Relaxed surfaces of WRu7 (P-6m2)

Miller indices refer to the conventional cell with roughly a = 5.5 Å, c = 4.3 Å. A slab's termination, or an adsorbate's site, needn't be the most stable one. Unless it was free, the lattice is the bulk crystal's, which may come from another functional.

A (0001) slab (21 Ru and 3 W atoms), relaxed in r2SCAN with the first 8 atoms held:
24
Lattice="5.4403 0 0 -2.7202 4.7115 0 0 0 25.4877" pbc="T T F"
Ru 1.38 0.797 11.669
Ru 4.06 0.797 11.669
Ru 0 3.141 11.669
Ru 2.72 3.118 11.669
W 0 0 13.819
Ru -1.332 2.372 13.819
Ru 1.332 2.372 13.819
Ru 0 4.679 13.819
Ru 1.351 0.78 7.465
Ru 4.089 0.78 7.465
Ru 0 3.141 7.468
Ru 2.72 3.151 7.465
W 0 0 9.524
Ru -1.336 2.37 9.495
Ru 1.336 2.37 9.495
Ru 0 4.684 9.495
Ru 1.366 0.788 15.984
Ru 4.075 0.788 15.984
Ru 0 3.141 15.991
Ru 2.72 3.135 15.984
W 0 0 17.995
Ru -1.357 2.357 18.056
Ru 1.357 2.357 18.056
Ru 0 4.708 18.056

A (10-10) slab (21 Ru and 3 W atoms), relaxed in r2SCAN with the first 8 atoms held:
24
Lattice="4.2991 0 0 0 5.4403 0 0 0 27.2994" pbc="T T F"
Ru 2.15 1.34 12.081
Ru 2.15 4.1 12.081
Ru 0 0 12.91
W 0 2.72 12.878
Ru 2.15 0 14.449
Ru 2.15 2.72 14.472
Ru 0 1.332 15.218
Ru 0 4.108 15.218
Ru 2.15 1.376 7.438
Ru 2.15 4.064 7.438
W 0 0 8.202
Ru 0 2.72 8.194
Ru 2.15 0 9.725
Ru 2.15 2.72 9.714
Ru 0 1.38 10.489
Ru 0 4.06 10.489
Ru 2.15 1.38 16.816
Ru 2.15 4.06 16.816
W 0 0 17.606
Ru 0 2.72 17.632
Ru 2.15 2.72 19.132
Ru 2.15 0 19.178
Ru 0 1.373 19.831
Ru 0 4.067 19.831

A (20-21) slab (35 Ru and 5 W atoms), relaxed in r2SCAN with the first 8 atoms held:
40
Lattice="5.4403 0 0 2.7202 9.8044 0 0 0 23.3822" pbc="T T F"
Ru 2.72 3.755 11.544
W 5.44 3.77 11.516
Ru 4.108 8.68 11.502
Ru 6.773 8.68 11.502
Ru 2.72 1.13 11.86
Ru 5.44 1.119 11.88
Ru 4.06 6.038 11.85
Ru 6.82 6.038 11.85
Ru 1.345 1.135 7.472
Ru 4.097 1.135 7.472
Ru 5.441 6.028 7.48
W 2.721 6.091 7.531
Ru 5.44 3.347 7.787
Ru 2.721 3.396 7.774
Ru 4.111 8.283 7.764
Ru 6.77 8.283 7.765
W 5.441 0.019 9.435
Ru 4.102 4.908 9.429
Ru 6.778 4.908 9.429
Ru 2.72 -0.001 9.475
Ru 1.378 2.264 9.751
Ru 4.062 2.264 9.751
Ru 2.72 7.15 9.782
Ru 5.44 7.154 9.759
Ru 1.402 2.666 13.607
Ru 4.038 2.665 13.607
Ru 2.72 7.508 13.633
W 5.441 7.532 13.611
Ru 1.332 0.01 13.922
Ru 4.11 0.009 13.922
Ru 2.72 4.898 13.918
Ru 5.44 4.891 13.964
W 2.721 1.389 15.579
Ru 5.44 1.591 15.619
Ru 4.057 6.454 15.612
Ru 6.825 6.453 15.612
Ru 1.405 3.756 15.893
Ru 4.035 3.756 15.893
Ru 2.72 8.675 15.852
Ru 5.441 8.661 15.928

A (10-12) slab (42 Ru and 6 W atoms), relaxed in r2SCAN with the first 20 atoms held:
48
Lattice="5.4403 0 0 0 10.3573 0 0 0 25.82" pbc="T T F"
Ru 1.388 8.229 10.628
Ru 4.053 8.229 10.628
Ru 1.38 1.617 11.281
Ru 4.06 1.617 11.281
Ru 0 6.042 11.625
W 2.72 6.071 11.612
Ru 0 9.8 12.273
Ru 2.72 9.821 12.264
Ru 1.332 3.942 12.583
Ru 4.108 3.942 12.583
Ru 1.34 7.688 13.237
Ru 4.1 7.688 13.237
W 0 1.784 13.568
Ru 2.72 1.755 13.581
Ru 0 5.534 14.219
Ru 2.72 5.513 14.229
Ru 1.388 10.013 14.539
Ru 4.053 10.013 14.539
Ru 1.38 3.402 15.193
Ru 4.06 3.402 15.193
Ru 1.369 10.173 7.535
Ru 4.071 10.173 7.535
Ru 0 4.243 7.83
W 2.72 4.271 7.916
Ru 0 8.093 8.437
Ru 2.72 8.104 8.441
Ru 1.341 2.176 8.639
Ru 4.1 2.176 8.639
Ru 1.356 5.928 9.292
Ru 4.084 5.928 9.292
Ru 2.72 10.335 9.666
W 0 10.355 9.678
Ru 0 3.713 10.303
Ru 2.72 3.711 10.291
W 2.72 7.851 15.513
Ru 0 7.887 15.553
Ru 0 1.226 16.173
Ru 2.72 1.263 16.177
Ru 1.331 5.719 16.556
Ru 4.109 5.719 16.556
Ru 1.361 9.416 17.144
Ru 4.08 9.416 17.144
W 0 3.507 17.362
Ru 2.72 3.504 17.421
Ru 0 7.391 17.978
Ru 2.72 7.354 17.975
Ru 1.344 1.5 18.317
Ru 4.096 1.5 18.317
